Relaxed structures: Ta2MoO6

Films of Ta2MoO6 with (001) faces were cut to different thicknesses. Each has the bulk's composition, and bare surfaces. The in-plane lattice was held at the bulk's, and all atoms relaxed.

Ta2MoO6 (P42/mnm), relaxed in PBEsol:
{"group": "P4_2/mnm", "cell": {"a": 4.92, "c": 8.517}, "sites": [["Mo", "2a", 0, 0, 0], ["O", "4f", 0.1976, 0.8024, 0.5], ["O", "8j", 0.2158, 0.7842, 0.165], ["Ta", "4e", 0, 0, 0.3193]]}

Ta2MoO6 (P42/mnm), relaxed in r2SCAN+rVV10:
{"group": "P4_2/mnm", "cell": {"a": 4.93, "c": 8.516}, "sites": [["Mo", "2a", 0, 0, 0], ["O", "4f", 0.1949, 0.8051, 0.5], ["O", "8j", 0.2174, 0.7826, 0.1665], ["Ta", "4e", 0, 0, 0.3179]]}

Ta2MoO6 (P42/mnm), relaxed in HSE06:
{"group": "P4_2/mnm", "cell": {"a": 4.943, "c": 8.505}, "sites": [["Mo", "2a", 0, 0, 0], ["O", "4f", 0.1912, 0.8088, 0.5], ["O", "8j", 0.2184, 0.7816, 0.1677], ["Ta", "4e", 0, 0, 0.3168]]}

Ta2MoO6 (P42/mnm), relaxed in HSE12s+SOC:
{"group": "P4_2/mnm", "cell": {"a": 4.913, "c": 8.57}, "sites": [["Mo", "2a", 0, 0, 0], ["O", "4f", 0.189, 0.811, 0.5], ["O", "8j", 0.2172, 0.7828, 0.1701], ["Ta", "4e", 0, 0, 0.3188]]}

The (001) surface of Ta2MoO6 (P42/mnm), 4.3 Å film, relaxed in r2SCAN:
9
Lattice="4.9415 0 0 0 4.9415 0 0 0 16.0787" pbc="T T F"
O 1.381 1.381 6.716
O 3.561 3.561 6.716
Ta 0 0 6.791
O 3.859 1.083 8.039
Mo 2.471 2.471 8.039
O 1.083 3.859 8.039
Ta 0 0 9.288
O 1.381 1.381 9.362
O 3.561 3.561 9.362

The (001) surface of Ta2MoO6 (P42/mnm), 4.3 Å film, relaxed in PBEsol:
9
Lattice="4.9199 0 0 0 4.9199 0 0 0 16.0787" pbc="T T F"
O 1.382 1.382 6.728
O 3.538 3.538 6.728
Ta 0 0 6.79
O 3.841 1.079 8.039
Mo 2.46 2.46 8.039
O 1.079 3.841 8.039
Ta 0 0 9.288
O 1.382 1.382 9.351
O 3.538 3.538 9.351

The (001) surface of Ta2MoO6 (P42/mnm), 4.3 Å film, relaxed in r2SCAN+rVV10:
9
Lattice="4.9303 0 0 0 4.9303 0 0 0 16.0787" pbc="T T F"
O 1.383 1.383 6.699
O 3.548 3.548 6.699
Ta 0 0 6.79
O 3.856 1.074 8.039
Mo 2.465 2.465 8.039
O 1.074 3.856 8.039
Ta 0 0 9.289
O 1.383 1.383 9.379
O 3.548 3.548 9.379

The (001) surface of Ta2MoO6 (P42/mnm), 4.3 Å film, relaxed in HSE06:
9
Lattice="4.9428 0 0 0 4.9428 0 0 0 16.0787" pbc="T T F"
O 1.37 1.37 6.687
O 3.573 3.573 6.687
Ta 0 0 6.789
O 3.874 1.068 8.039
Mo 2.471 2.471 8.039
O 1.068 3.874 8.039
Ta 0 0 9.289
O 1.37 1.37 9.392
O 3.573 3.573 9.392

The (001) surface of Ta2MoO6 (P42/mnm), 4.3 Å film, relaxed in HSE12s+SOC:
9
Lattice="4.9128 0 0 0 4.9128 0 0 0 16.0787" pbc="T T F"
O 1.355 1.355 6.68
O 3.558 3.558 6.68
Ta 0 0 6.792
O 3.842 1.071 8.039
Mo 2.456 2.456 8.039
O 1.071 3.842 8.039
Ta 0 0 9.287
O 1.355 1.355 9.399
O 3.558 3.558 9.399

The (001) surface of Ta2MoO6 (P42/mnm), 8.5 Å film, relaxed in r2SCAN:
18
Lattice="4.9415 0 0 0 4.9415 0 0 0 20.3372" pbc="T T F"
O 1.366 1.366 6.57
O 3.575 3.575 6.57
Ta 0 0 6.887
Mo 2.471 2.471 7.676
O 3.861 1.08 8.09
O 1.08 3.861 8.09
O 1.471 1.471 9.37
O 3.47 3.47 9.37
Ta 0 0 9.516
Ta 2.471 2.471 10.821
O 3.942 0.999 10.967
O 0.999 3.942 10.967
O 1.39 1.39 12.247
O 3.551 3.551 12.247
Mo 0 0 12.661
Ta 2.471 2.471 13.45
O 3.837 1.105 13.768
O 1.105 3.837 13.768

The (001) surface of Ta2MoO6 (P42/mnm), 8.5 Å film, relaxed in PBEsol:
18
Lattice="4.9199 0 0 0 4.9199 0 0 0 20.3372" pbc="T T F"
O 1.351 1.351 6.612
O 3.569 3.569 6.612
Ta 0 0 6.941
Mo 2.46 2.46 7.813
O 3.852 1.068 8.162
O 1.068 3.852 8.162
O 1.412 1.412 9.333
O 3.507 3.507 9.333
Ta 0 0 9.619
Ta 2.46 2.46 10.718
O 3.872 1.048 11.004
O 1.048 3.872 11.004
O 1.392 1.392 12.175
O 3.527 3.527 12.175
Mo 0 0 12.525
Ta 2.46 2.46 13.397
O 3.811 1.109 13.725
O 1.109 3.811 13.725

The (001) surface of Ta2MoO6 (P42/mnm), 8.5 Å film, relaxed in r2SCAN+rVV10:
18
Lattice="4.9303 0 0 0 4.9303 0 0 0 20.3372" pbc="T T F"
O 1.363 1.363 6.571
O 3.567 3.567 6.571
Ta 0 0 6.891
Mo 2.465 2.465 7.683
O 3.852 1.078 8.098
O 1.078 3.852 8.098
O 1.467 1.467 9.366
O 3.463 3.463 9.366
Ta 0 0 9.519
Ta 2.465 2.465 10.818
O 3.932 0.998 10.971
O 0.998 3.932 10.971
O 1.387 1.387 12.239
O 3.544 3.544 12.239
Mo 0 0 12.654
Ta 2.465 2.465 13.446
O 3.828 1.102 13.766
O 1.102 3.828 13.766

The (001) surface of Ta2MoO6 (P42/mnm), 8.5 Å film, relaxed in HSE12s+SOC:
18
Lattice="4.9128 0 0 0 4.9128 0 0 0 20.3372" pbc="T T F"
O 1.356 1.356 6.589
O 3.557 3.557 6.589
Ta 0 0 6.877
Mo 2.456 2.456 7.74
O 3.839 1.074 8.053
O 1.074 3.839 8.053
O 1.456 1.456 9.396
O 3.457 3.457 9.396
Ta 0 0 9.473
O 3.913 1 10.942
Ta 2.456 2.456 10.864
O 1 3.913 10.942
O 1.383 1.383 12.285
O 3.53 3.53 12.285
Mo 0 0 12.598
Ta 2.456 2.456 13.46
O 3.812 1.101 13.748
O 1.101 3.812 13.748

The (001) surface of Ta2MoO6 (P42/mnm), 12.8 Å film, relaxed in r2SCAN:
27
Lattice="4.9415 0 0 0 4.9415 0 0 0 24.5956" pbc="T T F"
O 1.352 1.352 6.531
O 3.589 3.589 6.531
Ta 0 0 6.882
Mo 2.471 2.471 7.654
O 3.874 1.068 8.084
O 1.068 3.874 8.084
O 1.45 1.45 9.401
O 3.491 3.491 9.401
Ta 0 0 9.57
Ta 2.471 2.471 10.749
O 3.864 1.078 10.896
O 1.078 3.864 10.896
Mo 0 0 12.298
O 1.524 1.524 12.298
O 3.417 3.417 12.298
O 3.864 1.078 13.7
O 1.078 3.864 13.7
Ta 2.471 2.471 13.846
Ta 0 0 15.026
O 1.45 1.45 15.195
O 3.491 3.491 15.195
O 3.874 1.068 16.512
O 1.068 3.874 16.512
Mo 2.471 2.471 16.941
Ta 0 0 17.714
O 1.352 1.352 18.065
O 3.589 3.589 18.065

The (001) surface of Ta2MoO6 (P42/mnm), 12.8 Å film, relaxed in PBEsol:
27
Lattice="4.9199 0 0 0 4.9199 0 0 0 24.5956" pbc="T T F"
O 1.351 1.351 6.567
O 3.568 3.568 6.567
Ta 0 0 6.901
Mo 2.46 2.46 7.726
O 3.855 1.064 8.115
O 1.064 3.855 8.115
O 1.439 1.439 9.396
O 3.481 3.481 9.396
Ta 0 0 9.576
Ta 2.46 2.46 10.755
O 3.852 1.068 10.923
O 1.068 3.852 10.923
Mo 0 0 12.298
O 1.5 1.5 12.298
O 3.42 3.42 12.298
O 3.852 1.068 13.673
O 1.068 3.852 13.673
Ta 2.46 2.46 13.84
Ta 0 0 15.02
O 1.439 1.439 15.199
O 3.481 3.481 15.199
O 3.855 1.064 16.48
O 1.064 3.855 16.48
Mo 2.46 2.46 16.87
Ta 0 0 17.695
O 1.351 1.351 18.028
O 3.568 3.568 18.028

The (001) surface of Ta2MoO6 (P42/mnm), 12.8 Å film, relaxed in r2SCAN+rVV10:
27
Lattice="4.9303 0 0 0 4.9303 0 0 0 24.5956" pbc="T T F"
O 1.35 1.35 6.538
O 3.58 3.58 6.538
Ta 0 0 6.89
Mo 2.465 2.465 7.668
O 3.864 1.067 8.096
O 1.067 3.864 8.096
O 1.447 1.447 9.401
O 3.483 3.483 9.401
Ta 0 0 9.573
Ta 2.465 2.465 10.752
O 3.855 1.075 10.902
O 1.075 3.855 10.902
Mo 0 0 12.298
O 1.518 1.518 12.298
O 3.413 3.413 12.298
O 3.855 1.075 13.693
O 1.075 3.855 13.693
Ta 2.465 2.465 13.843
Ta 0 0 15.023
O 1.447 1.447 15.195
O 3.483 3.483 15.195
O 3.864 1.067 16.499
O 1.067 3.864 16.499
Mo 2.465 2.465 16.928
Ta 0 0 17.705
O 1.35 1.35 18.058
O 3.58 3.58 18.058

The (001) surface of Ta2MoO6 (P42/mnm), 17.0 Å film, relaxed in r2SCAN:
36
Lattice="4.9415 0 0 0 4.9415 0 0 0 28.8541" pbc="T T F"
O 1.37 1.37 6.516
O 3.572 3.572 6.516
Ta 0 0 6.811
Mo 2.471 2.471 7.616
O 3.86 1.082 8.017
O 1.082 3.86 8.017
Ta 0 0 9.423
O 1.485 1.485 9.367
O 3.456 3.456 9.367
O 3.904 1.037 10.83
Ta 2.471 2.471 10.812
O 1.037 3.904 10.83
O 1.497 1.497 12.263
O 3.445 3.445 12.263
Mo 0 0 12.366
O 3.849 1.092 13.675
O 1.092 3.849 13.675
Ta 2.471 2.471 13.912
Ta 0 0 14.942
O 1.378 1.378 15.179
O 3.563 3.563 15.179
Mo 2.471 2.471 16.488
O 3.967 0.974 16.591
O 0.974 3.967 16.591
Ta 0 0 18.042
O 1.433 1.433 18.024
O 3.508 3.508 18.024
Ta 2.471 2.471 19.431
O 3.956 0.986 19.487
O 0.986 3.956 19.487
O 1.389 1.389 20.837
O 3.552 3.552 20.837
Mo 0 0 21.239
Ta 2.471 2.471 22.043
O 3.84 1.101 22.338
O 1.101 3.84 22.338

The (001) surface of Ta2MoO6 (P42/mnm), 17.0 Å film, relaxed in PBEsol:
36
Lattice="4.9199 0 0 0 4.9199 0 0 0 28.8541" pbc="T T F"
O 1.364 1.364 6.549
O 3.556 3.556 6.549
Ta 0 0 6.847
Mo 2.46 2.46 7.673
O 3.843 1.077 8.062
O 1.077 3.843 8.062
O 1.471 1.471 9.38
O 3.449 3.449 9.38
Ta 0 0 9.469
Ta 2.46 2.46 10.821
O 3.883 1.037 10.87
O 1.037 3.883 10.87
O 1.477 1.477 12.27
O 3.443 3.443 12.27
Mo 0 0 12.357
O 3.841 1.079 13.666
O 1.079 3.841 13.666
Ta 2.46 2.46 13.886
Ta 0 0 14.968
O 1.381 1.381 15.188
O 3.539 3.539 15.188
Mo 2.46 2.46 16.497
O 3.936 0.983 16.584
O 0.983 3.936 16.584
Ta 0 0 18.033
O 1.423 1.423 17.984
O 3.497 3.497 17.984
Ta 2.46 2.46 19.386
O 3.931 0.989 19.474
O 0.989 3.931 19.474
O 1.383 1.383 20.792
O 3.537 3.537 20.792
Mo 0 0 21.181
Ta 2.46 2.46 22.007
O 3.824 1.096 22.305
O 1.096 3.824 22.305

The (001) surface of Ta2MoO6 (P42/mnm), 17.0 Å film, relaxed in r2SCAN+rVV10:
36
Lattice="4.9303 0 0 0 4.9303 0 0 0 28.8541" pbc="T T F"
O 1.367 1.367 6.526
O 3.563 3.563 6.526
Ta 0 0 6.823
Mo 2.465 2.465 7.631
O 3.851 1.08 8.032
O 1.08 3.851 8.032
Ta 0 0 9.433
O 1.481 1.481 9.373
O 3.45 3.45 9.373
O 3.894 1.036 10.84
Ta 2.465 2.465 10.819
O 1.036 3.894 10.84
O 1.491 1.491 12.268
O 3.439 3.439 12.268
Mo 0 0 12.367
O 3.84 1.091 13.674
O 1.091 3.84 13.674
Ta 2.465 2.465 13.912
Ta 0 0 14.943
O 1.374 1.374 15.18
O 3.556 3.556 15.18
Mo 2.465 2.465 16.487
O 3.956 0.974 16.586
O 0.974 3.956 16.586
Ta 0 0 18.036
O 1.429 1.429 18.014
O 3.502 3.502 18.014
Ta 2.465 2.465 19.421
O 3.946 0.984 19.481
O 0.984 3.946 19.481
O 1.386 1.386 20.822
O 3.545 3.545 20.822
Mo 0 0 21.223
Ta 2.465 2.465 22.032
O 3.832 1.098 22.328
O 1.098 3.832 22.328
